Relaxed crystal structures

TiPtSi (F-43m), relaxed in HSEsol:
{"group": "F-43m", "cell": {"a": 5.813}, "sites": [["Ti", "4a", 0, 0, 0], ["Si", "4b", 0.5, 0.5, 0.5], ["Pt", "4c", 0.25, 0.25, 0.25]]}

Zr2PdPtSn2 (P-4m2), relaxed in r2SCAN:
{"group": "P-4m2", "cell": {"a": 4.504, "c": 6.371}, "sites": [["Pt", "1a", 0, 0, 0], ["Pd", "1c", 0.5, 0.5, 0.5], ["Sn", "2g", 0, 0.5, 0.2538], ["Zr", "2g", 0, 0.5, 0.7521]]}
